Relaxed structures: amorphous SiO2/HfO2 with an oxide layer of 75% Ra and 25% Po

Each slab has the added oxide between SiO2 below and HfO2 above. Learned potentials melted, quenched and relaxed it. DFT then relaxed only its middle, for up to 12 steps.

A slab (Hf24O106Po2Ra6Si24), relaxed in r2SCAN:
162
Lattice="10.5 0 0 0 10.5 0 0 0 30" pbc="T T F"
O 3.55 8.438 5.198
O 6.117 7.909 5.26
O 8.722 7.001 5.431
O 0.806 8.001 5.393
O 2.307 5.9 5.639
Si 2.321 7.546 5.82
O 5.354 0.035 5.857
O 6.654 5.325 5.9
Si 4.986 8.916 5.885
Si 7.18 6.887 5.99
O 6.625 2.439 6.262
Si 10.06 7.42 6.297
O 7.717 10.283 6.726
Si 6.469 0.862 6.782
O 0.992 3.598 6.833
Si 6.401 3.985 6.843
Si 1.484 5.181 6.888
O 0.138 6.085 7.057
O 9.618 8.591 7.348
O 4.889 4.062 7.412
O 2.421 7.739 7.435
O 7.299 7.582 7.476
O 4.834 8.659 7.491
Si 8.091 9.01 7.713
O 7.447 4.266 8.042
O 2.571 5.163 8.114
Si 1.266 2.675 8.168
O 0.709 1.144 8.28
Si 3.432 8.661 8.285
O 2.777 10.134 8.278
O 6.251 1.048 8.407
O 2.889 2.609 8.359
Si 3.678 4.028 8.479
Si 1.537 0.09 9.199
O 7.742 9.536 9.207
O 5.874 6.3 9.255
Si 7.124 5.213 9.369
O 0.575 3.403 9.467
O 0.624 9.323 9.622
Si 6.826 0.303 9.717
O 8.474 6.016 9.735
O 3.728 7.881 9.692
O 4.168 3.955 9.982
Si 4.954 7.045 10.384
O 5.392 10.425 10.358
O 2.127 0.653 10.617
O 6.65 4.311 10.641
O 7.642 1.092 10.873
Si 0.253 3.336 11.053
O 10.3 7.324 11.115
Si 0.106 8.894 11.099
Si 5.105 4.358 11.223
Si 9.209 6.123 11.177
O 5.683 8.094 11.37
O 9.925 1.994 11.464
O 9.936 4.686 11.451
O 4.587 5.902 11.489
O 9.386 9.829 11.54
Si 5.292 9.629 11.736
Si 8.883 0.826 11.925
O 1.599 3.325 11.953
Si 2.344 10.463 12.078
O 1.3 9.2 12.189
O 3.77 9.733 12.286
O 8.195 6.388 12.397
O 5.012 3.485 12.523
O 6.307 10.027 12.861
O 2.089 1.043 13.235
Si 1.706 2.643 13.431
O 8.701 0.781 13.558
Po 8.354 4.956 13.979
O 0.271 2.704 14.164
O 2.885 3.306 14.309
O 2.25 6.128 14.263
Ra 5.064 7.522 14.351
O 7.251 2.581 14.483
Hf 5.35 3.18 14.476
Hf 6.751 0.341 14.633
O 6.463 5.231 14.579
O 4.996 1.236 14.725
Po 1.107 7.67 14.765
O 9.46 6.288 15.041
Hf 9.242 2.111 15.339
O 6.779 9.097 15.454
O 2.539 8.765 15.67
Hf 2.834 4.814 15.8
O 8.892 3.938 15.98
O 4.554 3.82 16.197
O 7.769 0.979 16.459
Ra 3.07 0.987 16.622
O 3.72 6.424 16.631
O 1.27 4.274 16.706
O 0.765 7.088 16.678
O 10.436 1.413 16.784
Hf 9.975 5.29 17.053
Ra 8.962 8.857 17.084
O 5.369 0.571 17.694
Hf 2.628 7.671 17.843
Si 6.886 0.987 17.904
O 8.637 6.432 17.905
Ra 5.968 5.458 18.157
Hf 0.185 2.261 18.582
O 7.092 2.454 18.627
O 9.852 4.015 18.65
O 2.15 9.561 18.601
O 2.101 2.486 18.841
O 7.61 10.308 18.808
O 1.691 6.444 19.034
O 4.121 7.422 19.182
O 10.19 0.842 19.869
O 4.182 4.674 20.014
O 10.047 8.789 20.112
Hf 1.239 9.871 20.347
O 4.789 2.07 20.405
Ra 4.875 9.817 20.4
Ra 9.673 6.04 20.506
Hf 6.597 2.811 20.555
Hf 3.044 2.969 20.574
Hf 3.044 6.263 20.551
Hf 8.483 9.919 20.644
O 7.17 4.6 21.041
O 2.149 1.074 21.128
O 2.157 8.21 21.145
O 7.29 8.447 21.073
O 7.343 1.094 21.179
O 1.894 4.647 21.161
O 3.384 2.933 22.785
O 8.633 2.93 22.784
O 3.385 6.422 22.784
O 8.633 6.427 22.783
O 3.387 9.923 22.779
O 8.639 9.925 22.783
O 0.854 2.926 22.975
O 6.104 2.927 22.978
O 0.855 6.425 22.975
O 6.106 6.425 22.98
O 0.859 9.926 22.982
O 6.11 9.924 22.972
Hf 1.971 1.177 23.265
Hf 7.223 1.177 23.26
Hf 1.974 4.676 23.266
Hf 7.223 4.676 23.266
Hf 1.974 8.174 23.262
Hf 7.226 8.175 23.266
Hf 4.636 2.926 24.371
Hf 9.885 2.926 24.369
Hf 4.636 6.424 24.372
Hf 9.887 6.425 24.369
Hf 4.639 9.923 24.364
Hf 9.886 9.925 24.371
O 3.339 1.178 24.735
O 8.587 1.179 24.737
O 3.341 4.683 24.745
O 8.591 4.683 24.742
O 3.343 8.176 24.734
O 8.593 8.178 24.741
O 0.53 1.177 24.793
O 5.781 1.173 24.785
O 0.534 4.673 24.792
O 5.785 4.672 24.796
O 0.536 8.173 24.792
O 5.786 8.177 24.792

A slab (Hf24O106Po2Ra6Si24), relaxed in r2SCAN:
162
Lattice="10.5 0 0 0 10.5 0 0 0 30" pbc="T T F"
O 10.174 3.996 5.327
O 0.719 6.55 5.395
O 10.313 9.225 5.487
O 7.575 3.194 5.629
O 9.475 1.37 5.718
O 2.319 4.42 5.705
O 6.128 1.006 5.805
Si 9.132 2.937 6.035
O 4.923 3.544 5.979
Si 0.816 5 5.959
Si 0.765 8.012 6.098
O 4.152 6.164 6.247
O 2.261 8.677 6.159
Si 6.217 2.586 6.306
Si 10.264 0.127 6.372
O 5.412 8.695 6.381
Si 3.755 4.588 6.478
O 3.888 0.28 6.558
O 1.303 0.606 6.588
Si 5.433 10.312 6.699
Si 2.505 10.096 6.961
Si 4.936 7.294 7.124
O 9.269 3.171 7.639
O 0.504 5.069 7.557
O 6.242 6.45 7.571
O 0.287 7.834 7.643
O 9.679 10.195 7.835
O 6.409 2.52 7.931
O 3.454 4.271 8.042
O 8.171 8.088 7.992
O 6.099 10.469 8.182
Si 9.75 4.507 8.425
O 4.032 7.667 8.428
Si 9.619 8.668 8.393
O 8.523 5.543 8.551
Si 7.463 6.754 8.564
O 2.544 9.824 8.553
Si 6.594 1.3 8.992
Si 3.197 8.652 9.398
Si 3.035 4.014 9.573
O 8.007 1.281 9.725
O 1.919 2.863 9.705
O 10.156 4.08 9.911
O 1.942 7.813 9.912
O 9.707 8.586 10
O 6.893 6.851 10.088
O 5.507 1.344 10.154
O 2.534 5.337 10.361
O 4.273 3.588 10.543
O 3.974 9.329 10.631
O 10.367 1.545 10.723
Si 0.592 2.977 10.664
Si 1.782 6.61 10.941
Si 8.816 1.217 11.159
Si 4.836 2.249 11.248
O 0.193 6.464 11.199
Si 9.813 7.863 11.432
Si 7.093 6.523 11.676
O 3.708 1.284 11.89
O 7.312 4.911 11.895
Si 3.891 10.166 12.014
O 8.683 10.435 12.034
O 8.417 2.562 12.105
O 0.976 3.513 12.137
O 8.458 7.322 12.11
O 2.479 7.151 12.322
O 5.812 2.779 12.415
O 0.256 8.665 12.492
O 5.867 6.925 12.63
Si 7.256 3.503 12.739
O 5.273 9.842 12.798
O 2.624 9.694 12.919
Si 1.72 8.359 13.163
Ra 3.971 4.752 13.425
Po 10.295 4.505 13.632
O 1.518 5.352 14.022
Po 5.223 8.4 14.219
O 7.341 3.76 14.321
Ra 9.721 0.28 14.433
O 1.53 8.108 14.703
O 0.004 2.929 14.792
O 7.048 8.707 14.961
O 4.734 9.928 15.538
O 7.586 1.148 15.575
O 3.606 6.141 15.643
O 4.682 3.26 15.709
O 10.112 5.413 15.733
Hf 1.584 6.382 15.932
Hf 6.695 2.965 16.273
Hf 6.425 10.3 16.502
Ra 7.925 6.643 16.761
Ra 3.186 1.161 16.904
O 0.469 1.62 16.938
Hf 0.012 3.598 16.851
O 1.841 4.581 16.976
Hf 4.171 4.778 17.121
O 6.163 4.812 17.085
O 1.035 7.6 17.38
O 5.929 1.457 17.479
O 8.488 3.442 17.514
O 6.563 8.881 17.884
O 3.97 6.394 18.384
O 9.737 9.967 18.397
O 3.855 3.376 18.575
O 4.041 9.64 18.641
Hf 0.16 1.186 18.875
O 0.13 3.301 18.909
O 9.528 6.601 18.855
Hf 5.042 7.88 19.02
Hf 0.123 8.313 18.999
O 1.912 0.809 19.475
O 6.706 6.894 19.611
Hf 8.697 3.342 19.746
O 6.775 2.942 19.851
O 1.702 8.487 20.141
Hf 4.859 3.061 20.229
Ra 1.969 5.442 20.157
Ra 7.052 10.481 20.252
O 9.297 1.559 20.398
Hf 3.091 9.936 20.373
Hf 8.382 6.654 20.496
O 9.375 8.32 20.831
O 4.414 1.178 20.869
O 9.281 4.853 20.875
O 4.524 8.448 20.869
O 4.398 4.77 20.965
O 2.98 3.071 22.549
O 8.231 3.073 22.554
O 2.971 6.557 22.552
O 8.221 6.557 22.554
O 2.978 10.06 22.551
O 8.23 10.06 22.552
O 0.254 3.062 22.744
O 5.505 3.066 22.747
O 0.248 6.559 22.749
O 0.255 10.057 22.741
O 5.501 10.062 22.748
O 5.497 6.565 22.753
Hf 4.39 1.315 23.036
Hf 9.641 1.309 23.034
Hf 4.384 4.813 23.039
Hf 9.631 4.809 23.04
Hf 4.384 8.312 23.04
Hf 9.636 8.308 23.037
Hf 1.722 3.062 24.132
Hf 6.973 3.065 24.137
Hf 1.717 6.557 24.136
Hf 6.968 6.562 24.14
Hf 1.721 10.057 24.132
Hf 6.971 10.062 24.134
O 3.012 1.314 24.5
O 8.264 1.314 24.501
O 3.008 4.811 24.51
O 8.258 4.813 24.515
O 3.009 8.31 24.507
O 8.261 8.31 24.505
O 0.573 1.307 24.559
O 5.824 1.313 24.562
O 0.567 4.809 24.566
O 5.817 4.813 24.568
O 0.57 8.31 24.564
O 5.819 8.317 24.57

A slab (Hf24O106Po2Ra6Si24), relaxed in r2SCAN:
162
Lattice="10.5 0 0 0 10.5 0 0 0 30" pbc="T T F"
O 3.506 0.895 5.292
O 6.03 0.002 5.419
O 0.724 1.404 5.442
O 8.492 1.073 5.52
O 3.828 8.836 5.731
Si 4.524 10.298 5.955
Si 2.151 1.126 6.175
Si 9.848 1.529 6.3
O 7.426 4.479 6.348
O 1.508 7.546 6.293
Si 7.138 0.727 6.365
O 4.62 3.964 6.404
O 1.972 4.996 6.501
O 9.909 5.659 6.583
O 9.697 3.078 6.706
Si 2.565 8.672 6.775
O 6.497 2.115 6.936
O 1.912 10.171 6.897
Si 6.124 3.7 7.007
Si 0.924 6.165 6.967
O 2.488 2.455 7.071
Si 3.104 3.962 7.072
Si 8.919 4.444 7.054
O 7.571 10.186 7.549
O 4.598 0.019 7.593
O 9.974 0.565 7.613
O 3.237 8.404 8.25
Si 8.942 10.105 8.431
O 3.309 4.565 8.537
O 0.801 6.593 8.536
O 6.092 4.233 8.551
O 8.658 4.427 8.673
O 9.435 8.549 8.665
Si 4.135 9.627 8.878
O 6.968 6.621 9.145
Si 7.267 5.022 9.35
Si 0.065 7.696 9.433
O 5.49 8.906 9.432
O 8.91 0.221 9.95
Si 2.801 4.225 10.047
O 1.046 8.799 10.076
Si 6.286 7.708 10.162
O 3.282 10.102 10.165
O 2.682 2.599 10.339
O 1.3 4.776 10.332
O 9.738 6.98 10.621
O 7.257 4.761 10.944
Si 2.402 8.907 10.932
O 3.038 7.442 10.958
O 7.484 8.472 10.961
O 3.791 4.91 11.131
O 0.646 0.927 11.254
O 5.474 6.919 11.291
Si 9.64 0.275 11.426
Si 1.839 1.981 11.597
Si 8.819 7.854 11.645
O 9.608 4.417 11.845
Si 0.689 4.762 11.845
Si 4.003 6.415 11.789
O 9.642 9.205 12.07
Si 8.189 5.053 12.243
O 1.261 3.275 12.412
O 8.788 1.162 12.454
O 2.202 9.383 12.472
Po 6.634 0.472 12.631
O 2.848 1.383 12.724
O 8.34 6.658 12.661
O 1.086 5.892 12.833
O 4.718 9.967 12.805
Si 3.252 10.385 13.275
O 3.886 6.386 13.361
O 5.897 2.235 13.46
O 7.691 4.244 13.532
O 7.142 9.889 14.144
Si 6.733 3.255 14.476
Ra 3.351 3.89 14.498
Ra 10.1 2.918 14.666
Ra 1.328 7.658 14.79
O 3.059 10.221 14.833
Ra 5.291 7.911 15.199
O 5.749 4.189 15.297
O 7.695 2.376 15.407
O 1.213 4.926 15.691
O 0.558 0.709 15.84
Ra 8.448 10.382 16.417
O 3.114 7.848 16.808
Po 2.201 0.404 16.895
O 3.105 2.272 16.956
O 10.203 7.154 17.029
O 6.772 8.598 17.092
Hf 0.455 5.313 17.382
O 9.556 3.913 17.702
Ra 6.752 3.383 17.834
O 1.219 1.321 18.629
O 1.461 6.544 18.721
O 4.505 4.333 18.769
O 8.242 6.744 18.84
O 5.086 6.855 18.753
Hf 3.233 7.88 18.754
O 1.38 9.161 18.799
O 4.68 9.383 18.823
O 1.437 3.997 18.856
O 8.671 9.308 18.855
O 8.502 1.582 18.981
Hf 10.166 7.867 18.997
Hf 6.64 8.179 18.958
Hf 3.326 2.793 19.091
O 5.065 1.685 19.161
Hf 10.235 2.67 19.268
Hf 1.421 0.009 20.396
Hf 4.717 0.13 20.357
Hf 8.627 0.105 20.382
Hf 1.52 5.385 20.441
Hf 4.934 5.518 20.356
O 2.99 1.318 20.513
Hf 8.215 5.691 20.544
O 10.2 6.533 20.529
O 3.18 6.577 20.504
O 6.681 9.743 20.63
O 6.756 4.242 20.663
O 10.3 1.274 20.77
O 10.069 4.005 20.781
O 6.605 6.839 20.812
O 3.134 4.015 20.888
O 10.185 9.238 20.857
O 3.106 9.299 20.869
O 1.414 5.214 22.519
O 4.899 5.215 22.519
O 8.404 5.214 22.515
O 1.413 10.465 22.523
O 4.908 10.463 22.527
O 8.412 10.464 22.528
O 1.413 2.688 22.721
O 4.911 2.687 22.719
O 8.415 2.689 22.716
O 1.407 7.939 22.714
O 4.907 7.938 22.72
O 8.408 7.938 22.711
Hf 3.162 3.805 23.007
Hf 6.661 3.804 23.001
Hf 10.165 3.803 23.003
Hf 3.157 9.056 23.007
Hf 6.659 9.055 23.011
Hf 10.159 9.056 23.007
Hf 1.413 1.216 24.111
Hf 4.912 1.218 24.11
Hf 8.414 1.221 24.11
Hf 1.407 6.47 24.104
Hf 4.905 6.466 24.104
Hf 8.406 6.468 24.099
O 3.164 2.367 24.537
O 6.665 2.368 24.53
O 10.162 2.368 24.537
O 3.158 5.176 24.481
O 6.654 5.175 24.47
O 10.158 5.177 24.471
O 3.154 7.618 24.534
O 6.659 7.615 24.532
O 10.155 7.617 24.531
O 3.16 10.425 24.482
O 6.662 10.425 24.483
O 10.166 10.425 24.48

A slab (Hf24O106Po2Ra6Si24), relaxed in r2SCAN:
162
Lattice="10.5 0 0 0 10.5 0 0 0 30" pbc="T T F"
O 4.682 3.587 5.337
O 3.889 1.062 5.421
O 7.399 4.626 5.449
O 5.248 6.187 5.415
O 4.439 8.883 5.511
O 2.062 2.992 5.774
Si 5.783 4.693 5.832
O 0.279 1.008 5.854
O 9.86 3.636 6.025
Si 3.622 2.554 6.06
O 8.658 9.953 6.11
O 9.553 6.292 6.183
Si 5.192 7.603 6.209
Si 4.602 10.347 6.218
Si 0.587 2.57 6.346
Si 8.778 4.847 6.349
O 6.201 0.14 6.386
O 6.732 8.081 6.486
O 0.325 8.695 6.621
Si 10.162 10.208 6.651
Si 7.301 9.563 6.889
Si 10.303 7.266 7.274
O 5.727 4.439 7.425
O 4.367 7.405 7.579
O 3.867 2.398 7.68
O 4.069 10.345 7.764
O 8.222 4.952 7.896
O 1.017 6.368 7.891
O 0.714 2.523 7.961
O 10.142 0.188 8.205
O 9.318 7.638 8.519
O 7.586 9.566 8.491
Si 6.739 4.906 8.582
Si 4.22 1.172 8.706
Si 10.347 1.604 8.972
Si 4.479 6.776 9.053
O 8.938 2.361 9.166
O 5.942 6.119 9.231
O 3.213 5.797 9.269
O 5.705 1.363 9.356
Si 1.595 5.936 9.355
Si 8.453 8.609 9.512
O 6.853 3.869 9.802
O 3.301 1.2 10.022
O 0.858 4.619 10.022
O 4.624 8.049 10.064
O 0.554 1.373 10.372
Si 8.107 3.046 10.358
O 1.276 7.14 10.385
O 7.338 7.835 10.432
O 9.4 9.338 10.608
Si 6.126 1.07 10.896
Si 5.909 8.418 11.008
O 6.148 10.01 11.115
O 7.5 1.834 11.243
O 9.002 4.122 11.184
Si 3.374 1.997 11.462
Si 0.107 4.336 11.451
O 3.167 3.524 11.574
Si 0.726 1.432 11.979
O 5 1.653 12.014
Si 1.231 7.023 12.002
Si 9.73 9.314 12.231
O 2.281 1.115 12.343
O 0.46 3.013 12.341
O 0.281 5.688 12.357
O 5.558 7.897 12.472
O 0.583 8.406 12.502
O 10.216 0.355 12.632
O 2.652 6.777 12.683
O 8.58 8.735 13.14
Ra 7.268 6.079 13.385
O 5.806 3.866 13.594
Si 5.639 2.29 13.713
Po 3.707 8.439 13.746
O 6.926 1.459 14.061
Ra 3.007 4.404 14.136
O 4.335 1.922 14.595
O 4.911 7.132 14.746
O 4.404 9.653 15.321
Ra 7.744 9.932 15.301
O 2.443 7.692 15.36
O 0.864 3.887 15.813
O 7.786 6.206 16.026
O 1.94 0.782 16.318
Hf 3.926 0.888 16.357
O 4.064 5.414 16.494
Ra 0.223 6.265 16.624
Po 4.087 7.498 16.68
Ra 7.281 3.328 16.795
O 6.07 0.998 17.052
Hf 1.155 2.454 17.087
O 3.356 2.803 17.158
O 6.302 8.504 17.298
O 9.618 1.981 17.392
Hf 7.385 6.824 17.801
O 4.121 10.11 18.043
Hf 3.62 4.532 18.212
O 8.991 7.889 18.172
O 2.398 6.52 18.311
Hf 6.092 10.184 18.483
O 1.609 4.059 18.632
O 8.428 5.188 18.561
O 5.374 6.203 18.633
O 8.199 10.266 18.887
O 5.109 3.47 19.042
O 1.047 1.573 19.072
Hf 9.412 1.381 19.305
O 7.781 2.623 19.593
Ra 2.128 9.835 19.588
Hf 8.97 8.72 20.028
O 0.306 7.819 20.09
O 6.911 8.077 20.086
Hf 1.747 6.453 20.195
O 5.888 0.598 20.303
Hf 8.604 4.287 20.288
Hf 1.533 3.103 20.398
Hf 5.396 6.857 20.471
Hf 5.123 2.391 20.618
O 10.065 2.772 20.648
O 3.484 7.498 20.614
O 3.239 1.908 20.732
O 3.068 4.834 20.703
O 10.047 10.353 20.704
O 0.042 5.19 20.806
O 6.779 5.251 20.895
O 1.558 3.753 22.444
O 5.057 3.753 22.443
O 8.552 3.755 22.446
O 1.567 9.003 22.44
O 5.069 9.003 22.444
O 8.563 9.005 22.441
O 1.56 1.032 22.634
O 5.061 1.031 22.64
O 8.56 1.035 22.637
O 1.561 6.282 22.638
O 5.064 6.282 22.64
O 8.562 6.282 22.639
Hf 3.311 5.169 22.924
Hf 6.811 5.168 22.928
Hf 10.31 5.169 22.926
Hf 3.31 10.418 22.924
Hf 6.811 10.418 22.927
Hf 10.31 10.42 22.919
Hf 1.558 2.504 24.027
Hf 5.057 2.506 24.029
Hf 8.557 2.505 24.03
Hf 1.564 7.756 24.026
Hf 5.066 7.756 24.03
Hf 8.564 7.756 24.027
O 3.305 1.361 24.449
O 3.306 3.803 24.401
O 6.801 3.8 24.404
O 10.303 3.8 24.4
O 3.313 6.612 24.449
O 3.315 9.054 24.401
O 6.817 9.052 24.403
O 10.313 9.052 24.393
O 6.809 1.358 24.454
O 10.31 1.357 24.451
O 6.815 6.608 24.455
O 10.315 6.61 24.454

A slab (Hf24O106Po2Ra6Si24), relaxed in r2SCAN:
162
Lattice="10.5 0 0 0 10.5 0 0 0 30" pbc="T T F"
O 6.951 3.549 5.247
O 6.337 0.711 5.317
O 4.456 2.57 5.618
O 8.089 6.135 5.573
O 9.718 8.455 5.63
Si 6.037 2.273 5.759
O 7.079 8.586 5.799
O 1.895 8.942 5.782
O 0.237 0.528 5.924
Si 7.242 4.876 6.22
Si 8.378 7.651 6.165
Si 0.393 9.435 6.223
Si 6.135 9.835 6.239
O 2.039 2.406 6.255
O 3.613 6.975 6.309
O 4.548 9.423 6.289
O 5.799 5.492 6.613
Si 3.227 8.515 6.636
O 9.952 2.892 6.745
Si 0.662 1.818 6.83
Si 3.451 2.865 6.874
O 3.433 4.455 7.156
Si 4.321 5.8 7.179
O 6.229 2.314 7.356
O 8.01 4.345 7.564
O 6.647 10.227 7.736
O 8.595 7.397 7.753
O 0.296 9.447 7.836
Si 8.977 3.139 8.028
O 2.76 8.645 8.21
O 3.767 2.085 8.291
Si 6.831 1.205 8.357
O 0.946 1.65 8.441
O 8.358 1.677 8.459
O 4.397 6.359 8.676
Si 1.286 8.733 8.898
O 0.512 7.299 9.075
Si 9.325 7.167 9.211
O 9.905 3.486 9.284
O 6.131 1.599 9.702
Si 4.576 2.058 9.774
Si 0.409 2.313 9.792
O 8.903 5.75 9.909
Si 4.596 7.164 10.047
O 4.951 8.732 9.978
O 8.622 8.277 10.171
O 1.204 9.496 10.342
O 4.773 3.557 10.455
O 10.214 1.157 10.647
O 4.197 0.759 10.742
O 1.536 2.969 10.745
O 5.807 6.251 10.661
O 3.304 6.996 11
Si 5.167 9.886 11.143
O 6.838 10.015 11.136
Si 5.559 4.761 11.284
Si 8.704 5.02 11.36
Si 0.321 10.371 11.416
Si 8.088 9.05 11.494
O 7.155 4.396 11.602
O 9.806 3.883 11.774
O 1.675 5.242 11.912
Si 0.931 3.822 12.023
O 9.431 9.78 12.021
Si 3.009 6.055 12.296
O 9.114 6.127 12.434
O 4.43 5.128 12.458
O 4.748 9.464 12.602
O 1.118 0.231 12.771
O 7.714 8.173 12.833
O 1.241 3.146 13.431
O 2.744 6.883 13.634
Si 8.747 7.122 13.633
Ra 3.53 0.866 13.974
Ra 5.313 7.467 14.344
O 10.086 7.755 14.255
Po 10.262 0.761 14.525
O 7.862 6.377 14.75
Hf 1.427 7.714 15.103
O 1.986 9.536 15.116
O 3.75 3.485 15.192
Hf 1.856 3.662 15.359
Po 7.507 3.98 15.409
O 1.241 5.518 15.632
O 1.054 1.74 15.698
O 9.463 10.161 15.915
O 6.224 2.569 15.974
O 4.07 1.061 16.604
O 6.16 8.233 16.614
O 3.455 7.089 16.68
O 0.861 7.696 17.075
Hf 4.339 2.804 17.171
O 7.862 4.664 17.243
Ra 8.66 7.356 17.17
O 2.365 3.756 17.32
Hf 1.894 5.993 17.574
Ra 6.827 0.374 17.675
Ra 1.87 10.471 17.942
Hf 4.907 7.692 18.001
O 4.318 9.536 18.645
O 5.872 2.907 18.691
O 0.536 5.211 18.822
O 5.664 5.924 18.874
O 0.673 2.208 19.004
O 3.125 5.376 19.041
O 3.462 2.136 19.072
Hf 7.199 4.547 19.3
O 6.516 8.728 19.265
Hf 2.009 3.631 19.516
O 8.598 0.838 19.578
O 8.4 6.208 19.596
O 3.701 7.595 20.067
O 8.7 3.724 20.292
Hf 9.895 1.969 20.491
Hf 4.848 2.423 20.535
Ra 8.932 8.935 20.517
Hf 10.02 5.519 20.578
Hf 4.439 5.784 20.607
Hf 5.011 9.059 20.587
O 5.565 0.533 20.997
O 3.47 3.861 20.969
O 6.004 4.12 20.993
O 0.507 0.415 21.134
O 0.704 3.86 21.11
O 0.404 7.21 21.061
O 5.886 7.316 21.233
O 4.625 2.156 22.759
O 9.876 2.155 22.753
O 4.625 5.655 22.76
O 9.876 5.656 22.754
O 4.626 9.155 22.759
O 9.877 9.155 22.755
O 1.903 2.151 22.955
O 7.151 2.151 22.955
O 1.903 5.651 22.953
O 7.152 5.652 22.954
O 7.154 9.15 22.955
O 1.905 9.151 22.951
Hf 0.792 0.401 23.238
Hf 6.041 0.4 23.244
Hf 0.791 3.901 23.238
Hf 6.04 3.901 23.243
Hf 0.791 7.401 23.237
Hf 6.04 7.401 23.243
Hf 3.376 2.149 24.344
Hf 8.629 2.15 24.339
Hf 3.375 5.65 24.343
Hf 8.628 5.65 24.34
Hf 3.376 9.149 24.342
Hf 8.629 9.149 24.341
O 4.672 0.402 24.716
O 9.923 0.404 24.711
O 4.672 3.902 24.718
O 9.923 3.902 24.71
O 4.672 7.404 24.717
O 9.924 7.403 24.712
O 2.231 0.4 24.766
O 7.483 0.4 24.767
O 2.231 3.901 24.766
O 7.483 3.901 24.766
O 2.23 7.4 24.765
O 7.483 7.4 24.768

A slab (Hf24O106Po2Ra6Si24), relaxed in r2SCAN:
162
Lattice="10.5 0 0 0 10.5 0 0 0 30" pbc="T T F"
O 7.549 8.555 5.139
O 9.002 6.321 5.32
O 10.416 8.448 5.276
O 5.518 10.246 5.483
O 6.22 2.295 5.671
Si 8.935 7.883 5.68
O 3.552 1.296 5.781
O 8.865 1.651 5.864
O 2.024 6.709 5.933
O 2.268 9.375 5.892
O 0.997 1.225 6.009
O 8.237 4.099 6.13
O 0.493 4.634 6.079
Si 5.123 1.172 6.161
Si 1.264 8.144 6.179
Si 6.49 9.203 6.218
Si 9.44 5.14 6.349
Si 2.34 0.419 6.415
Si 7.66 2.62 6.383
Si 10.136 1.412 6.834
Si 1.809 5.321 6.799
O 3.163 4.462 7.101
O 5.609 8.139 7.073
O 8.773 8.165 7.289
O 7.305 10.165 7.266
O 9.89 0.076 7.712
O 0.75 8.021 7.729
O 5.156 1.197 7.799
O 9.471 5.821 7.826
O 10.246 2.674 7.862
O 2.434 0.303 8.025
O 7.465 2.416 7.987
Si 8.641 9.618 7.991
O 1.423 5.681 8.352
O 5.323 3.706 8.499
Si 4.047 4.688 8.493
O 4.529 6.225 8.505
Si 0.167 6.698 8.525
Si 5.025 7.752 8.549
Si 6.013 2.256 8.696
O 3.753 8.69 8.966
Si 2.746 9.874 9.301
Si 0.076 2.381 9.467
O 8.411 9.36 9.562
O 6.144 7.986 9.682
O 3.227 4.454 9.847
O 1.615 2.257 9.914
O 10.37 7.124 10.033
O 1.378 9.532 10.111
O 3.526 0.411 10.251
O 5.994 2.027 10.282
O 9.435 2.109 10.439
Si 7.413 8.508 10.53
Si 2.595 1.472 11.033
O 8.051 7.101 11.107
Si 3.419 4.842 11.402
Si 9.596 6.582 11.362
O 9.929 5.031 11.549
Si 5.349 2.608 11.689
O 4.978 4.249 11.736
O 3.526 6.442 11.71
Si 1.057 9.723 11.735
O 7.014 9.456 11.77
O 3.779 2.161 11.868
O 1.631 0.738 12.091
O 9.989 9.775 12.06
O 2.171 4.218 12.192
Po 8.28 0.602 12.331
O 2.025 8.63 12.444
O 6.285 2.082 12.84
O 10.099 7.201 12.791
Si 2.926 7.379 12.995
Hf 0.597 5.027 13.294
Ra 6.263 6.238 13.264
O 1.974 6.362 13.821
O 4.222 7.807 13.812
O 8.164 0.375 14.22
O 9.291 5.433 14.298
Si 9.367 7.092 14.36
O 7.92 7.746 14.423
Po 2.74 2.627 14.622
O 0.953 3.696 14.753
Ra 5.253 10.199 14.897
O 2.262 0.81 15.151
O 10.312 7.492 15.574
O 3.83 2.665 16.255
Ra 8.933 9.694 16.605
Ra 9.691 4.997 16.938
O 3.741 9.732 16.915
O 6.431 10.31 17.171
Hf 2.545 0.816 17.268
Ra 2.244 7.644 17.372
O 1.28 2.44 17.616
O 0.99 10.121 17.554
Ra 6.003 2.858 18.322
O 7.54 5.327 18.654
O 4.022 1.005 18.808
Hf 5.519 9.809 18.813
O 4.517 7.932 19.016
O 9.707 8.315 18.975
O 9.55 1.169 19.114
O 4.71 4.977 19.058
O 10.121 4.407 19.237
O 6.985 8.336 19.4
Hf 0.585 2.68 19.461
Hf 6.072 6.468 19.529
Hf 0.328 9.926 19.492
O 1.935 8.853 19.747
O 6.731 0.524 19.891
O 2.346 3.218 20.201
O 1.487 0.911 20.297
O 2.37 6.278 20.255
O 7.457 3.112 20.454
Hf 8.665 4.718 20.624
Hf 3.411 1.322 20.737
Hf 8.314 1.344 20.742
Hf 3.533 4.74 20.661
Hf 3.355 7.978 20.73
Hf 8.641 7.964 20.67
O 7.359 6.316 21.022
O 4.341 9.931 21.057
O 9.872 2.85 21.238
O 4.623 2.876 21.212
O 4.764 6.442 21.241
O 9.847 6.443 21.193
O 9.53 9.868 21.158
O 3.386 1.165 22.844
O 8.638 1.169 22.834
O 3.387 4.662 22.843
O 8.639 4.661 22.833
O 3.391 8.162 22.842
O 8.642 8.161 22.833
O 0.666 1.157 23.035
O 5.913 1.161 23.039
O 0.666 4.657 23.038
O 5.915 4.66 23.039
O 0.668 8.157 23.032
O 5.916 8.16 23.034
Hf 4.801 2.911 23.329
Hf 10.052 2.907 23.321
Hf 4.804 6.41 23.327
Hf 10.056 6.406 23.318
Hf 4.803 9.909 23.327
Hf 10.056 9.906 23.318
Hf 2.136 1.156 24.428
Hf 7.391 1.16 24.421
Hf 2.138 4.656 24.428
Hf 7.392 4.658 24.422
Hf 2.138 8.156 24.425
Hf 7.392 8.158 24.419
O 3.431 2.911 24.802
O 8.684 2.912 24.795
O 0.991 6.408 24.849
O 3.433 6.409 24.799
O 6.245 6.411 24.85
O 8.686 6.408 24.79
O 0.991 9.905 24.849
O 3.434 9.91 24.799
O 6.246 9.909 24.849
O 8.686 9.912 24.788
O 0.991 2.905 24.851
O 6.244 2.91 24.852
